Relaxed structures from a DFT study of an adlayer of AlF on Ru(0001)

They can include metastable forms and reference structures, such as a clean host or a free molecule. Learned potentials proposed many of the starting structures, and made any amorphous part.

A slab (Al13F13Ru64), relaxed in rev-vdW-DF2 with the first 32 atoms held:
90
Lattice="10.8425 0 0 -5.4212 9.3898 0 0 0 22.5" pbc="T T F"
Ru 0 1.565 6
Ru 2.711 1.565 6
Ru 5.421 1.565 6
Ru 8.132 1.565 6
Ru -1.355 3.912 6
Ru 1.355 3.912 6
Ru 4.066 3.912 6
Ru 6.777 3.912 6
Ru -2.711 6.26 6
Ru 0 6.26 6
Ru 2.711 6.26 6
Ru 5.421 6.26 6
Ru -4.066 8.607 6
Ru -1.355 8.607 6
Ru 1.355 8.607 6
Ru 4.066 8.607 6
Ru 1.355 0.783 8.138
Ru 4.066 0.783 8.138
Ru 6.777 0.783 8.138
Ru 9.487 0.783 8.138
Ru 0 3.13 8.138
Ru 2.711 3.13 8.138
Ru 5.421 3.13 8.138
Ru 8.132 3.13 8.138
Ru -1.355 5.477 8.138
Ru 1.355 5.477 8.138
Ru 4.066 5.477 8.138
Ru 6.777 5.477 8.138
Ru -2.711 7.825 8.138
Ru 0 7.825 8.138
Ru 2.711 7.825 8.138
Ru 5.421 7.825 8.138
Ru 0.01 1.563 10.243
Ru 8.121 1.567 10.231
Ru 1.367 3.897 10.222
Ru 4.079 3.898 10.247
Ru -0.007 6.26 10.234
Ru 2.717 6.253 10.193
Ru 5.431 6.261 10.25
Ru 4.071 8.603 10.201
Ru 5.414 1.549 10.29
Ru 2.713 1.553 10.297
Ru -1.352 3.915 10.254
Ru 6.776 3.923 10.267
Ru -2.716 6.264 10.287
Ru -4.048 8.616 10.266
Ru -1.354 8.616 10.286
Ru 1.356 8.609 10.253
Ru 9.452 0.765 12.272
Ru 8.125 3.109 12.342
Ru 1.375 5.496 12.252
Ru 4.043 5.498 12.31
Ru 2.741 7.791 12.32
Ru 5.392 7.853 12.328
Ru 6.815 0.765 12.407
Ru 0.022 3.125 12.36
Ru 2.711 3.145 12.413
Ru 5.448 3.114 12.428
Ru -1.334 5.51 12.366
Ru 6.746 5.5 12.445
Ru 0.039 7.796 12.38
Ru 1.306 0.81 12.485
Ru 4.064 0.78 12.494
Ru -2.702 7.83 12.469
Al -1.327 3.895 14.218
Al 4.119 3.959 14.318
Al 1.35 4.099 14.31
Al 5.101 6.457 14.339
Al 1.399 6.873 14.324
Al 2.827 9.22 14.336
Al -0.402 1.479 14.381
Al 6.893 3.807 14.397
Al -2.597 6.211 14.432
Al -1.094 8.451 14.44
Al -4.101 8.614 14.389
Al 5.637 1.43 14.482
Al 2.635 1.635 14.527
F 9.514 0.34 15.576
F 3.987 2.509 15.594
F -1.062 2.806 15.635
F 1.518 2.761 15.615
F 4.559 5.197 15.639
F 1.316 5.474 15.57
F 2.086 8.033 15.59
F 5.15 0.126 15.711
F 2.288 0.209 15.709
F 6.588 2.497 15.675
F 7.597 4.978 15.725
F -1.674 7.203 15.707
F 5.966 7.49 15.657

A slab (Al13F13Ru64), relaxed in rev-vdW-DF2 with the first 32 atoms held:
90
Lattice="10.8425 0 0 -5.4212 9.3898 0 0 0 22.5" pbc="T T F"
Ru 0 1.565 6
Ru 2.711 1.565 6
Ru 5.421 1.565 6
Ru 8.132 1.565 6
Ru -1.355 3.912 6
Ru 1.355 3.912 6
Ru 4.066 3.912 6
Ru 6.777 3.912 6
Ru -2.711 6.26 6
Ru 0 6.26 6
Ru 2.711 6.26 6
Ru 5.421 6.26 6
Ru -4.066 8.607 6
Ru -1.355 8.607 6
Ru 1.355 8.607 6
Ru 4.066 8.607 6
Ru 1.355 0.783 8.138
Ru 4.066 0.783 8.138
Ru 6.777 0.783 8.138
Ru 9.487 0.783 8.138
Ru 0 3.13 8.138
Ru 2.711 3.13 8.138
Ru 5.421 3.13 8.138
Ru 8.132 3.13 8.138
Ru -1.355 5.477 8.138
Ru 1.355 5.477 8.138
Ru 4.066 5.477 8.138
Ru 6.777 5.477 8.138
Ru -2.711 7.825 8.138
Ru 0 7.825 8.138
Ru 2.711 7.825 8.138
Ru 5.421 7.825 8.138
Ru -0.006 1.571 10.217
Ru 2.72 1.561 10.243
Ru 1.348 3.906 10.241
Ru -0.013 6.253 10.225
Ru 2.729 6.259 10.228
Ru 5.422 6.253 10.23
Ru 1.363 8.614 10.233
Ru 4.075 8.611 10.24
Ru 5.432 1.561 10.265
Ru 8.143 1.554 10.256
Ru -1.339 3.909 10.278
Ru 4.07 3.909 10.268
Ru 6.777 3.909 10.251
Ru -2.703 6.26 10.263
Ru -4.052 8.604 10.252
Ru -1.366 8.595 10.25
Ru 1.322 0.791 12.316
Ru 1.357 5.497 12.305
Ru 6.771 5.472 12.315
Ru 0.014 7.814 12.325
Ru 2.726 7.835 12.348
Ru 4.078 0.756 12.399
Ru 6.796 0.773 12.385
Ru 9.506 0.774 12.391
Ru -0.008 3.113 12.393
Ru 2.688 3.146 12.408
Ru 5.425 3.128 12.429
Ru 8.137 3.12 12.399
Ru -1.351 5.481 12.39
Ru 4.065 5.481 12.378
Ru -2.714 7.815 12.444
Ru 5.4 7.826 12.383
Al 2.66 1.56 14.284
Al 1.38 7.044 14.254
Al 5.453 1.457 14.428
Al 4.003 3.975 14.442
Al 6.834 3.961 14.42
Al 1.34 4.217 14.368
Al 5.418 6.277 14.38
Al -1.099 8.398 14.417
Al -4.231 8.805 14.391
Al 8.225 1.485 14.46
Al -1.304 3.883 14.497
Al -2.682 6.214 14.491
Al 3.887 8.459 14.536
F 4.016 2.332 15.522
F 5.18 0.079 15.618
F 8.219 0.062 15.611
F 2.281 0.397 15.626
F 6.688 2.292 15.601
F 9.262 2.434 15.618
F 2.669 4.457 15.61
F 5.347 4.604 15.631
F 4.228 6.966 15.596
F 5.295 9.179 15.561
F 0.083 4.292 15.655
F -1.701 7.257 15.704
F 1.259 6.988 15.924

A slab (Al13F13Ru64), relaxed in rev-vdW-DF2 with the first 32 atoms held:
90
Lattice="10.8425 0 0 -5.4212 9.3898 0 0 0 22.5" pbc="T T F"
Ru 0 1.565 6
Ru 2.711 1.565 6
Ru 5.421 1.565 6
Ru 8.132 1.565 6
Ru -1.355 3.912 6
Ru 1.355 3.912 6
Ru 4.066 3.912 6
Ru 6.777 3.912 6
Ru -2.711 6.26 6
Ru 0 6.26 6
Ru 2.711 6.26 6
Ru 5.421 6.26 6
Ru -4.066 8.607 6
Ru -1.355 8.607 6
Ru 1.355 8.607 6
Ru 4.066 8.607 6
Ru 1.355 0.783 8.138
Ru 4.066 0.783 8.138
Ru 6.777 0.783 8.138
Ru 9.487 0.783 8.138
Ru 0 3.13 8.138
Ru 2.711 3.13 8.138
Ru 5.421 3.13 8.138
Ru 8.132 3.13 8.138
Ru -1.355 5.477 8.138
Ru 1.355 5.477 8.138
Ru 4.066 5.477 8.138
Ru 6.777 5.477 8.138
Ru -2.711 7.825 8.138
Ru 0 7.825 8.138
Ru 2.711 7.825 8.138
Ru 5.421 7.825 8.138
Ru 0.003 1.568 10.216
Ru 1.355 3.903 10.238
Ru -0.01 6.25 10.223
Ru 2.726 6.255 10.201
Ru -1.359 8.602 10.245
Ru 1.366 8.619 10.231
Ru 4.077 8.613 10.239
Ru 2.713 1.558 10.254
Ru 5.426 1.559 10.253
Ru 8.135 1.558 10.265
Ru -1.344 3.912 10.281
Ru 4.064 3.908 10.268
Ru 6.781 3.905 10.26
Ru -2.696 6.263 10.259
Ru 5.427 6.254 10.25
Ru -4.06 8.601 10.268
Ru 1.361 5.496 12.303
Ru 4.035 5.469 12.316
Ru 0.026 7.81 12.31
Ru 2.717 7.815 12.308
Ru 1.31 0.777 12.353
Ru 4.076 0.764 12.411
Ru 6.774 0.778 12.389
Ru 9.504 0.788 12.368
Ru 0.01 3.107 12.379
Ru 5.402 3.125 12.382
Ru 8.136 3.123 12.431
Ru 2.697 3.153 12.438
Ru -1.341 5.476 12.412
Ru 6.793 5.486 12.36
Ru 5.412 7.818 12.412
Ru -2.706 7.834 12.456
Al 2.64 1.559 14.308
Al 5.362 6.185 14.349
Al 1.429 7.047 14.254
Al 8.175 1.508 14.445
Al 6.711 3.947 14.381
Al 1.355 4.224 14.374
Al -1.044 8.418 14.384
Al 3.88 8.574 14.374
Al 5.419 1.482 14.45
Al -1.263 3.808 14.469
Al 4.037 4.042 14.494
Al -2.633 6.294 14.476
Al -4.24 8.736 14.491
F 5.19 0.081 15.629
F 8.18 0.061 15.554
F 4.018 2.321 15.556
F 6.702 2.313 15.613
F 9.288 2.389 15.59
F 0.055 4.325 15.633
F -2.664 4.745 15.61
F -4.017 7.092 15.577
F -1.505 7.18 15.64
F 5.181 8.98 15.625
F 2.189 0.42 15.666
F 2.646 4.412 15.662
F 1.441 6.969 15.93

A slab (Al14F14Ru64), relaxed in rev-vdW-DF2 with the first 32 atoms held:
92
Lattice="10.8425 0 0 -5.4212 9.3898 0 0 0 22.5" pbc="T T F"
Ru 0 1.565 6
Ru 2.711 1.565 6
Ru 5.421 1.565 6
Ru 8.132 1.565 6
Ru -1.355 3.912 6
Ru 1.355 3.912 6
Ru 4.066 3.912 6
Ru 6.777 3.912 6
Ru -2.711 6.26 6
Ru 0 6.26 6
Ru 2.711 6.26 6
Ru 5.421 6.26 6
Ru -4.066 8.607 6
Ru -1.355 8.607 6
Ru 1.355 8.607 6
Ru 4.066 8.607 6
Ru 1.355 0.783 8.138
Ru 4.066 0.783 8.138
Ru 6.777 0.783 8.138
Ru 9.487 0.783 8.138
Ru 0 3.13 8.138
Ru 2.711 3.13 8.138
Ru 5.421 3.13 8.138
Ru 8.132 3.13 8.138
Ru -1.355 5.477 8.138
Ru 1.355 5.477 8.138
Ru 4.066 5.477 8.138
Ru 6.777 5.477 8.138
Ru -2.711 7.825 8.138
Ru 0 7.825 8.138
Ru 2.711 7.825 8.138
Ru 5.421 7.825 8.138
Ru 8.139 1.558 10.247
Ru 1.356 3.905 10.246
Ru 6.778 3.905 10.248
Ru -2.705 6.256 10.245
Ru -0.003 6.252 10.223
Ru 2.725 6.25 10.229
Ru 5.42 6.257 10.232
Ru -1.357 8.604 10.237
Ru 1.359 8.614 10.228
Ru 4.076 8.609 10.233
Ru 0.001 1.565 10.258
Ru 2.719 1.562 10.256
Ru 5.426 1.561 10.261
Ru -1.349 3.908 10.262
Ru 4.075 3.912 10.264
Ru -4.058 8.605 10.252
Ru -1.358 5.499 12.35
Ru 1.357 5.484 12.322
Ru 6.775 5.475 12.306
Ru 0.012 7.817 12.329
Ru 2.709 7.821 12.325
Ru 1.357 0.78 12.387
Ru 4.076 0.757 12.413
Ru 6.786 0.773 12.372
Ru 9.479 0.76 12.422
Ru 0.001 3.15 12.425
Ru 2.706 3.144 12.408
Ru 5.432 3.132 12.434
Ru 8.136 3.122 12.38
Ru 4.073 5.496 12.387
Ru -2.686 7.803 12.384
Ru 5.407 7.816 12.37
Al 1.37 7.034 14.253
Al 5.46 1.474 14.416
Al 8.112 1.453 14.439
Al -0.004 1.562 14.402
Al 2.715 1.559 14.391
Al -1.341 4.044 14.435
Al 4.015 4.007 14.425
Al 6.863 3.982 14.406
Al 1.34 4.194 14.435
Al 5.457 6.296 14.417
Al 3.836 8.42 14.445
Al -4.048 8.577 14.373
Al -2.689 6.253 14.485
Al -1.098 8.434 14.451
F 0.083 0.034 15.547
F 1.359 2.267 15.544
F 8.296 0.047 15.619
F 2.645 0.052 15.551
F 5.277 0.085 15.611
F 4.057 2.329 15.557
F 6.78 2.262 15.628
F 9.504 2.289 15.579
F -0.006 4.495 15.637
F 2.707 4.513 15.611
F 5.373 4.635 15.634
F 4.322 7.107 15.637
F -1.539 7.155 15.667
F 1.378 7.026 15.927

A slab (Al14F14Ru64), relaxed in rev-vdW-DF2 with the first 32 atoms held:
92
Lattice="10.8425 0 0 -5.4212 9.3898 0 0 0 22.5" pbc="T T F"
Ru 0 1.565 6
Ru 2.711 1.565 6
Ru 5.421 1.565 6
Ru 8.132 1.565 6
Ru -1.355 3.912 6
Ru 1.355 3.912 6
Ru 4.066 3.912 6
Ru 6.777 3.912 6
Ru -2.711 6.26 6
Ru 0 6.26 6
Ru 2.711 6.26 6
Ru 5.421 6.26 6
Ru -4.066 8.607 6
Ru -1.355 8.607 6
Ru 1.355 8.607 6
Ru 4.066 8.607 6
Ru 1.355 0.783 8.138
Ru 4.066 0.783 8.138
Ru 6.777 0.783 8.138
Ru 9.487 0.783 8.138
Ru 0 3.13 8.138
Ru 2.711 3.13 8.138
Ru 5.421 3.13 8.138
Ru 8.132 3.13 8.138
Ru -1.355 5.477 8.138
Ru 1.355 5.477 8.138
Ru 4.066 5.477 8.138
Ru 6.777 5.477 8.138
Ru -2.711 7.825 8.138
Ru 0 7.825 8.138
Ru 2.711 7.825 8.138
Ru 5.421 7.825 8.138
Ru 5.427 1.559 10.247
Ru 1.363 3.901 10.243
Ru 2.72 6.248 10.201
Ru -2.701 6.261 10.245
Ru -0.004 6.251 10.227
Ru -1.357 8.608 10.242
Ru 1.36 8.617 10.224
Ru 4.078 8.607 10.24
Ru 0.006 1.563 10.255
Ru 2.717 1.563 10.257
Ru 8.134 1.563 10.262
Ru -1.354 3.91 10.266
Ru 4.069 3.91 10.254
Ru 6.783 3.907 10.266
Ru 5.428 6.257 10.253
Ru -4.066 8.598 10.262
Ru 1.362 5.486 12.321
Ru 4.041 5.473 12.305
Ru 0.015 7.817 12.32
Ru 2.696 7.802 12.288
Ru 1.36 0.775 12.399
Ru 4.081 0.771 12.412
Ru 6.772 0.771 12.379
Ru 9.484 0.772 12.399
Ru 0.013 3.14 12.406
Ru 5.406 3.125 12.38
Ru 8.13 3.127 12.428
Ru 2.715 3.152 12.432
Ru -1.349 5.487 12.375
Ru 6.784 5.495 12.366
Ru -2.694 7.823 12.424
Ru 5.416 7.813 12.401
Al 1.393 7.039 14.255
Al 3.839 8.461 14.338
Al 5.451 1.482 14.436
Al 8.104 1.461 14.423
Al 0.009 1.556 14.393
Al 2.725 1.577 14.403
Al -1.297 3.983 14.407
Al 6.703 3.969 14.377
Al 1.363 4.197 14.433
Al 5.318 6.213 14.382
Al -2.617 6.291 14.444
Al -1.083 8.46 14.421
Al -4.061 8.597 14.437
Al 4.042 4.06 14.463
F 0.095 0.043 15.582
F 2.67 0.05 15.553
F 8.342 0.042 15.6
F 5.298 0.07 15.612
F -1.343 2.327 15.562
F 1.354 2.262 15.554
F 4.063 2.303 15.588
F 6.804 2.263 15.635
F -0.007 4.513 15.607
F -2.665 4.707 15.627
F -3.982 7.107 15.619
F -1.45 7.118 15.608
F 2.693 4.478 15.655
F 1.485 7.024 15.93

A slab (Al14F14Ru64), relaxed in rev-vdW-DF2 with the first 32 atoms held:
92
Lattice="10.8425 0 0 -5.4212 9.3898 0 0 0 22.5" pbc="T T F"
Ru 0 1.565 6
Ru 2.711 1.565 6
Ru 5.421 1.565 6
Ru 8.132 1.565 6
Ru -1.355 3.912 6
Ru 1.355 3.912 6
Ru 4.066 3.912 6
Ru 6.777 3.912 6
Ru -2.711 6.26 6
Ru 0 6.26 6
Ru 2.711 6.26 6
Ru 5.421 6.26 6
Ru -4.066 8.607 6
Ru -1.355 8.607 6
Ru 1.355 8.607 6
Ru 4.066 8.607 6
Ru 1.355 0.783 8.138
Ru 4.066 0.783 8.138
Ru 6.777 0.783 8.138
Ru 9.487 0.783 8.138
Ru 0 3.13 8.138
Ru 2.711 3.13 8.138
Ru 5.421 3.13 8.138
Ru 8.132 3.13 8.138
Ru -1.355 5.477 8.138
Ru 1.355 5.477 8.138
Ru 4.066 5.477 8.138
Ru 6.777 5.477 8.138
Ru -2.711 7.825 8.138
Ru 0 7.825 8.138
Ru 2.711 7.825 8.138
Ru 5.421 7.825 8.138
Ru 0.01 1.567 10.236
Ru 2.716 1.558 10.247
Ru 5.425 1.57 10.243
Ru 8.139 1.573 10.212
Ru 1.355 3.912 10.25
Ru 0.006 6.26 10.24
Ru 2.72 6.25 10.238
Ru 5.421 6.258 10.245
Ru 1.349 8.601 10.225
Ru 4.085 8.599 10.224
Ru -1.344 3.906 10.263
Ru 4.071 3.908 10.26
Ru 6.777 3.908 10.261
Ru -2.708 6.259 10.264
Ru -4.06 8.605 10.271
Ru -1.353 8.598 10.263
Ru 6.799 0.777 12.31
Ru 9.484 0.781 12.313
Ru 8.135 3.116 12.345
Ru 2.716 7.838 12.306
Ru 1.339 0.774 12.386
Ru 4.093 0.777 12.397
Ru -0.025 3.118 12.401
Ru 2.722 3.135 12.356
Ru 5.436 3.119 12.446
Ru -1.341 5.469 12.369
Ru 1.361 5.503 12.399
Ru 4.062 5.486 12.43
Ru 6.76 5.468 12.37
Ru -2.711 7.812 12.442
Ru 0.013 7.821 12.373
Ru 5.411 7.821 12.389
Al 8.158 0.001 14.241
Al 2.728 1.56 14.322
Al 1.351 3.931 14.328
Al -0.234 1.443 14.405
Al 5.713 1.408 14.414
Al 4.057 3.897 14.441
Al -2.714 6.131 14.388
Al 0.06 6.323 14.431
Al 5.354 6.316 14.446
Al 2.708 6.573 14.405
Al -4.156 8.619 14.438
Al -1.264 8.617 14.42
Al -1.441 3.842 14.469
Al 6.867 3.837 14.464
F 2.716 0.001 15.563
F 0.191 0.142 15.629
F 5.269 0.096 15.602
F 3.867 2.375 15.593
F 2.655 4.556 15.57
F 0.058 4.702 15.576
F 5.342 4.69 15.61
F 1.366 6.882 15.602
F 4.041 6.868 15.618
F -1.288 7.088 15.632
F 6.701 7.09 15.645
F 6.564 2.437 15.654
F -1.092 2.452 15.665
F 8.155 0.035 15.914

A slab (Al14F14Ru64), relaxed in rev-vdW-DF2 with the first 32 atoms held:
92
Lattice="10.8425 0 0 -5.4212 9.3898 0 0 0 22.5" pbc="T T F"
Ru 0 1.565 6
Ru 2.711 1.565 6
Ru 5.421 1.565 6
Ru 8.132 1.565 6
Ru -1.355 3.912 6
Ru 1.355 3.912 6
Ru 4.066 3.912 6
Ru 6.777 3.912 6
Ru -2.711 6.26 6
Ru 0 6.26 6
Ru 2.711 6.26 6
Ru 5.421 6.26 6
Ru -4.066 8.607 6
Ru -1.355 8.607 6
Ru 1.355 8.607 6
Ru 4.066 8.607 6
Ru 1.355 0.783 8.138
Ru 4.066 0.783 8.138
Ru 6.777 0.783 8.138
Ru 9.487 0.783 8.138
Ru 0 3.13 8.138
Ru 2.711 3.13 8.138
Ru 5.421 3.13 8.138
Ru 8.132 3.13 8.138
Ru -1.355 5.477 8.138
Ru 1.355 5.477 8.138
Ru 4.066 5.477 8.138
Ru 6.777 5.477 8.138
Ru -2.711 7.825 8.138
Ru 0 7.825 8.138
Ru 2.711 7.825 8.138
Ru 5.421 7.825 8.138
Ru 0.007 1.556 10.245
Ru -1.362 3.91 10.231
Ru 1.373 3.905 10.228
Ru 4.068 3.906 10.248
Ru -2.709 6.261 10.23
Ru 0.002 6.265 10.23
Ru 2.715 6.26 10.219
Ru 5.427 6.256 10.239
Ru 2.714 1.562 10.268
Ru 5.427 1.556 10.256
Ru 8.136 1.563 10.267
Ru 6.783 3.904 10.258
Ru -4.062 8.605 10.253
Ru -1.352 8.604 10.258
Ru 1.364 8.605 10.257
Ru 4.07 8.608 10.253
Ru 0.005 3.147 12.312
Ru -1.359 5.476 12.336
Ru 1.357 5.474 12.328
Ru 4.039 5.464 12.31
Ru 1.345 0.786 12.429
Ru 4.064 0.775 12.424
Ru 6.785 0.771 12.43
Ru 9.502 0.797 12.411
Ru 2.712 3.146 12.395
Ru 5.417 3.131 12.379
Ru 8.138 3.143 12.383
Ru 6.792 5.483 12.363
Ru -2.707 7.803 12.417
Ru 0.007 7.811 12.371
Ru 2.71 7.792 12.391
Ru 5.433 7.81 12.362
Al 0.006 4.712 14.252
Al 2.655 1.647 14.427
Al 5.428 1.552 14.41
Al 8.197 1.643 14.42
Al 0.006 1.884 14.413
Al 4.067 3.981 14.426
Al 6.791 3.971 14.398
Al 2.521 6.093 14.425
Al 5.384 6.218 14.361
Al -1.317 8.487 14.403
Al 1.349 8.479 14.421
Al -4.068 8.587 14.427
Al 4.089 8.588 14.353
Al -2.495 6.108 14.475
F 1.353 2.142 15.628
F 9.494 2.147 15.617
F 4.069 2.277 15.64
F 6.79 2.274 15.633
F 7.918 4.745 15.638
F 2.905 4.755 15.642
F -4.035 7.073 15.561
F -1.47 7.114 15.618
F 1.577 7.106 15.637
F 5.396 9.2 15.597
F 0.017 9.339 15.62
F -2.704 9.369 15.567
F 2.734 9.356 15.56
F -0.004 4.675 15.926

A slab (Al15F15Ru64), relaxed in rev-vdW-DF2 with the first 32 atoms held:
94
Lattice="10.8425 0 0 -5.4212 9.3898 0 0 0 22.5" pbc="T T F"
Ru 0 1.565 6
Ru 2.711 1.565 6
Ru 5.421 1.565 6
Ru 8.132 1.565 6
Ru -1.355 3.912 6
Ru 1.355 3.912 6
Ru 4.066 3.912 6
Ru 6.777 3.912 6
Ru -2.711 6.26 6
Ru 0 6.26 6
Ru 2.711 6.26 6
Ru 5.421 6.26 6
Ru -4.066 8.607 6
Ru -1.355 8.607 6
Ru 1.355 8.607 6
Ru 4.066 8.607 6
Ru 1.355 0.783 8.138
Ru 4.066 0.783 8.138
Ru 6.777 0.783 8.138
Ru 9.487 0.783 8.138
Ru 0 3.13 8.138
Ru 2.711 3.13 8.138
Ru 5.421 3.13 8.138
Ru 8.132 3.13 8.138
Ru -1.355 5.477 8.138
Ru 1.355 5.477 8.138
Ru 4.066 5.477 8.138
Ru 6.777 5.477 8.138
Ru -2.711 7.825 8.138
Ru 0 7.825 8.138
Ru 2.711 7.825 8.138
Ru 5.421 7.825 8.138
Ru 1.362 3.915 10.23
Ru 4.074 3.909 10.245
Ru 6.775 3.913 10.24
Ru 2.713 6.259 10.223
Ru 5.428 6.254 10.245
Ru -1.351 8.605 10.25
Ru 4.067 8.6 10.23
Ru 0.006 1.561 10.251
Ru 2.714 1.56 10.251
Ru 5.428 1.563 10.263
Ru 8.133 1.56 10.254
Ru -1.351 3.914 10.254
Ru -2.705 6.255 10.263
Ru 0.002 6.252 10.254
Ru -4.06 8.607 10.251
Ru 1.363 8.61 10.254
Ru 9.491 0.768 12.345
Ru 0.015 3.134 12.345
Ru 8.127 3.133 12.341
Ru 4.049 5.487 12.337
Ru 1.344 0.789 12.401
Ru 4.068 0.783 12.387
Ru 6.795 0.78 12.425
Ru 2.702 3.142 12.391
Ru 5.42 3.139 12.409
Ru -1.344 5.463 12.425
Ru 1.378 5.481 12.351
Ru 6.769 5.474 12.409
Ru -2.709 7.823 12.387
Ru 0.011 7.818 12.39
Ru 2.719 7.804 12.351
Ru 5.407 7.826 12.391
Al -0.06 1.6 14.4
Al 2.7 1.583 14.359
Al 5.433 1.565 14.383
Al 8.224 1.594 14.381
Al -1.334 3.818 14.381
Al 6.771 3.916 14.394
Al 1.419 4.014 14.396
Al 3.994 4.021 14.364
Al -2.705 6.249 14.383
Al 0.125 6.255 14.383
Al 5.291 6.268 14.363
Al 1.421 8.502 14.384
Al 4.01 8.502 14.396
Al -4.087 8.607 14.359
Al -1.34 8.598 14.353
F 5.37 0.031 15.585
F 1.388 2.299 15.595
F 4.06 2.292 15.57
F 6.693 2.384 15.637
F 2.725 4.507 15.602
F 0.073 4.749 15.636
F 5.387 4.715 15.608
F 8.059 4.75 15.638
F -4.021 7.076 15.57
F -1.408 7.071 15.585
F 1.182 7.143 15.602
F 4.236 7.124 15.602
F 2.7 9.301 15.635
F -5.362 9.386 15.595
F -2.704 9.386 15.578

A slab (Al15F15Ru64), relaxed in rev-vdW-DF2 with the first 32 atoms held:
94
Lattice="10.8425 0 0 -5.4212 9.3898 0 0 0 22.5" pbc="T T F"
Ru 0 1.565 6
Ru 2.711 1.565 6
Ru 5.421 1.565 6
Ru 8.132 1.565 6
Ru -1.355 3.912 6
Ru 1.355 3.912 6
Ru 4.066 3.912 6
Ru 6.777 3.912 6
Ru -2.711 6.26 6
Ru 0 6.26 6
Ru 2.711 6.26 6
Ru 5.421 6.26 6
Ru -4.066 8.607 6
Ru -1.355 8.607 6
Ru 1.355 8.607 6
Ru 4.066 8.607 6
Ru 1.355 0.783 8.138
Ru 4.066 0.783 8.138
Ru 6.777 0.783 8.138
Ru 9.487 0.783 8.138
Ru 0 3.13 8.138
Ru 2.711 3.13 8.138
Ru 5.421 3.13 8.138
Ru 8.132 3.13 8.138
Ru -1.355 5.477 8.138
Ru 1.355 5.477 8.138
Ru 4.066 5.477 8.138
Ru 6.777 5.477 8.138
Ru -2.711 7.825 8.138
Ru 0 7.825 8.138
Ru 2.711 7.825 8.138
Ru 5.421 7.825 8.138
Ru 0.006 1.555 10.242
Ru -1.351 3.902 10.243
Ru 1.362 3.905 10.25
Ru 6.783 3.907 10.23
Ru -2.712 6.261 10.23
Ru 0.007 6.263 10.24
Ru 2.72 6.26 10.227
Ru 5.427 6.258 10.246
Ru 2.716 1.563 10.266
Ru 5.423 1.565 10.256
Ru 8.141 1.567 10.256
Ru 4.068 3.904 10.254
Ru -4.06 8.604 10.257
Ru -1.351 8.606 10.263
Ru 1.359 8.606 10.251
Ru 4.07 8.608 10.255
Ru -0.005 3.128 12.343
Ru -1.361 5.47 12.336
Ru 1.363 5.479 12.324
Ru 6.784 5.456 12.343
Ru 1.352 0.783 12.408
Ru 4.077 0.788 12.41
Ru 6.784 0.794 12.395
Ru 9.486 0.794 12.408
Ru 2.704 3.144 12.425
Ru 5.442 3.144 12.354
Ru 8.132 3.157 12.366
Ru 4.066 5.473 12.392
Ru -2.707 7.799 12.404
Ru 0.006 7.81 12.397
Ru 2.71 7.815 12.387
Ru 5.422 7.81 12.396
Al -0.011 1.58 14.386
Al 2.715 1.583 14.379
Al 5.493 1.672 14.374
Al 8.075 1.707 14.387
Al 4.162 3.919 14.387
Al -1.356 3.961 14.407
Al 1.263 3.977 14.385
Al -2.759 6.11 14.377
Al 5.482 6.13 14.365
Al -0.012 6.185 14.359
Al 2.712 6.246 14.371
Al -4.06 8.569 14.359
Al -1.344 8.584 14.373
Al 1.359 8.618 14.364
Al 4.061 8.601 14.361
F 1.372 2.25 15.636
F 6.774 2.153 15.612
F 4.077 2.346 15.625
F 9.472 2.27 15.643
F 2.693 4.717 15.599
F -2.512 4.777 15.625
F 5.26 4.782 15.599
F 6.776 7.01 15.61
F -1.328 7.091 15.589
F 1.4 7.079 15.596
F 4.039 7.068 15.572
F -0.002 9.336 15.582
F 2.726 9.328 15.573
F 5.429 9.347 15.604
F -2.709 9.363 15.604

A slab (Al16F16Ru64), relaxed in rev-vdW-DF2 with the first 32 atoms held:
96
Lattice="10.8425 0 0 -5.4212 9.3898 0 0 0 22.5" pbc="T T F"
Ru 0 1.565 6
Ru 2.711 1.565 6
Ru 5.421 1.565 6
Ru 8.132 1.565 6
Ru -1.355 3.912 6
Ru 1.355 3.912 6
Ru 4.066 3.912 6
Ru 6.777 3.912 6
Ru -2.711 6.26 6
Ru 0 6.26 6
Ru 2.711 6.26 6
Ru 5.421 6.26 6
Ru -4.066 8.607 6
Ru -1.355 8.607 6
Ru 1.355 8.607 6
Ru 4.066 8.607 6
Ru 1.355 0.783 8.138
Ru 4.066 0.783 8.138
Ru 6.777 0.783 8.138
Ru 9.487 0.783 8.138
Ru 0 3.13 8.138
Ru 2.711 3.13 8.138
Ru 5.421 3.13 8.138
Ru 8.132 3.13 8.138
Ru -1.355 5.477 8.138
Ru 1.355 5.477 8.138
Ru 4.066 5.477 8.138
Ru 6.777 5.477 8.138
Ru -2.711 7.825 8.138
Ru 0 7.825 8.138
Ru 2.711 7.825 8.138
Ru 5.421 7.825 8.138
Ru 0.005 1.562 10.25
Ru 2.715 1.562 10.25
Ru 5.426 1.562 10.25
Ru 8.137 1.562 10.25
Ru -1.351 3.909 10.25
Ru 1.36 3.909 10.25
Ru 4.071 3.909 10.25
Ru 6.781 3.909 10.25
Ru -2.706 6.257 10.25
Ru 0.005 6.257 10.25
Ru 2.715 6.257 10.25
Ru 5.426 6.257 10.25
Ru -4.061 8.604 10.25
Ru -1.351 8.604 10.25
Ru 1.36 8.604 10.25
Ru 4.071 8.604 10.25
Ru 1.357 0.781 12.386
Ru 4.067 0.781 12.386
Ru 6.778 0.781 12.386
Ru 9.489 0.781 12.386
Ru 0.002 3.128 12.386
Ru 2.712 3.129 12.386
Ru 5.423 3.128 12.386
Ru 8.133 3.128 12.386
Ru -1.354 5.476 12.386
Ru 1.357 5.476 12.386
Ru 4.067 5.476 12.386
Ru 6.778 5.476 12.386
Ru -2.709 7.824 12.386
Ru 0.002 7.824 12.386
Ru 2.712 7.823 12.386
Ru 5.423 7.823 12.386
Al 0.002 1.562 14.339
Al 2.713 1.563 14.339
Al 5.423 1.563 14.338
Al 8.134 1.563 14.339
Al -1.353 3.91 14.339
Al 1.357 3.91 14.339
Al 4.068 3.91 14.338
Al 6.779 3.91 14.338
Al -2.708 6.258 14.339
Al 0.002 6.257 14.337
Al 2.713 6.258 14.34
Al 5.423 6.257 14.338
Al -4.064 8.605 14.338
Al -1.353 8.605 14.339
Al 1.357 8.605 14.339
Al 4.068 8.605 14.338
F -1.354 2.344 15.61
F 1.357 2.344 15.61
F 4.068 2.344 15.611
F 6.779 2.344 15.61
F -2.709 4.692 15.61
F 0.002 4.691 15.611
F 2.712 4.692 15.61
F 5.423 4.692 15.61
F -4.064 7.039 15.61
F -1.354 7.039 15.611
F 1.358 7.039 15.61
F 4.068 7.038 15.61
F -5.42 9.386 15.611
F -2.708 9.386 15.61
F 0.002 9.386 15.61
F 2.712 9.386 15.61
